Relaxed surfaces of ZnMg2 (P63/mmc)

Miller indices refer to the conventional cell with roughly a = 3.0 Å, c = 14.4 Å. A slab's termination, or an adsorbate's site, needn't be the most stable one. Unless it was free, the lattice is the bulk crystal's, which may come from another functional.

A (0001) slab with Cl added as an adsorbate (1 Cl, 12 Mg and 6 Zn atoms), relaxed in r2SCAN with the first 12 atoms held:
19
Lattice="0 5.4183 0 -4.6924 2.7091 0 0 0 25.5941" pbc="T T F"
Mg -1.564 0.903 5.82
Mg -3.128 3.612 5.82
Mg 0 3.612 5.82
Zn -3.128 1.806 8.026
Zn 0 1.806 8.026
Zn -1.564 4.515 8.026
Mg -1.564 0.903 10.215
Mg -3.128 3.612 10.215
Mg 0 3.612 10.215
Mg -3.128 1.806 12.879
Mg 0 1.806 12.879
Mg -1.564 4.515 12.879
Zn -1.487 0.859 15.056
Zn -3.202 3.572 15.055
Zn -0.002 3.696 15.055
Mg -3.118 1.8 17.191
Mg 0 1.819 17.195
Mg -1.575 4.509 17.195
Cl -0.001 0.001 18.966

A (0001) slab with Cl added as an adsorbate (1 Cl, 12 Mg and 6 Zn atoms), relaxed in r2SCAN with the first 12 atoms held:
19
Lattice="0 5.4183 0 -4.6924 2.7091 0 0 0 25.5941" pbc="T T F"
Mg -1.564 0.903 5.82
Mg -3.128 3.612 5.82
Mg 0 3.612 5.82
Zn -3.128 1.806 8.026
Zn 0 1.806 8.026
Zn -1.564 4.515 8.026
Mg -1.564 0.903 10.215
Mg -3.128 3.612 10.215
Mg 0 3.612 10.215
Mg -3.128 1.806 12.879
Mg 0 1.806 12.879
Mg -1.564 4.515 12.879
Zn -3.128 3.612 15.04
Zn 0 3.612 15.04
Zn -1.564 0.903 15.057
Mg -3.129 1.806 17.188
Mg 0 1.806 17.188
Mg -1.564 4.515 17.188
Cl -1.564 0.903 18.982

A (0001) slab with OH added as an adsorbate (1 H, 12 Mg, 1 O and 6 Zn atoms), relaxed in r2SCAN with the first 12 atoms held:
20
Lattice="0 5.4183 0 -4.6924 2.7091 0 0 0 25.5941" pbc="T T F"
Mg -1.564 0.903 5.82
Mg -3.128 3.612 5.82
Mg 0 3.612 5.82
Zn -3.128 1.806 8.026
Zn 0 1.806 8.026
Zn -1.564 4.515 8.026
Mg -1.564 0.903 10.215
Mg -3.128 3.612 10.215
Mg 0 3.612 10.215
Mg -3.128 1.806 12.879
Mg 0 1.806 12.879
Mg -1.564 4.515 12.879
Zn -1.529 0.886 15.085
Zn -3.165 3.595 15.085
Zn -0.001 3.647 15.086
Mg -3.156 1.822 17.279
Mg -0.001 1.775 17.291
Mg -1.538 4.532 17.278
O 0 5.414 18.325
H 0 5.414 19.287

A (0001) slab with OH added as an adsorbate (1 H, 12 Mg, 1 O and 6 Zn atoms), relaxed in r2SCAN with the first 12 atoms held:
20
Lattice="0 5.4183 0 -4.6924 2.7091 0 0 0 25.5941" pbc="T T F"
Mg -1.564 0.903 5.82
Mg -3.128 3.612 5.82
Mg 0 3.612 5.82
Zn -3.128 1.806 8.026
Zn 0 1.806 8.026
Zn -1.564 4.515 8.026
Mg -1.564 0.903 10.215
Mg -3.128 3.612 10.215
Mg 0 3.612 10.215
Mg -3.128 1.806 12.879
Mg 0 1.806 12.879
Mg -1.564 4.515 12.879
Zn 0 3.613 15.037
Zn -1.562 0.905 15.102
Zn -3.13 3.614 15.102
Mg 0 1.841 17.289
Mg -1.535 4.5 17.288
Mg -3.157 7.209 17.288
O 0 3.614 18.339
H 0 3.617 19.302

A (0001) slab (12 Mg and 6 Zn atoms), relaxed in r2SCAN with the first 12 atoms held:
18
Lattice="0 5.4183 0 -4.6924 2.7091 0 0 0 25.5941" pbc="T T F"
Mg -1.564 0.903 5.82
Mg -3.128 3.612 5.82
Mg 0 3.612 5.82
Zn -3.128 1.806 8.026
Zn 0 1.806 8.026
Zn -1.564 4.515 8.026
Mg -1.564 0.903 10.215
Mg -3.128 3.612 10.215
Mg 0 3.612 10.215
Mg -3.128 1.806 12.879
Mg 0 1.806 12.879
Mg -1.564 4.515 12.879
Zn -1.549 0.894 15.079
Zn -3.145 3.603 15.079
Zn -0.001 3.626 15.08
Mg -0.001 1.799 17.296
Mg -1.56 4.516 17.295
Mg -3.133 7.225 17.295
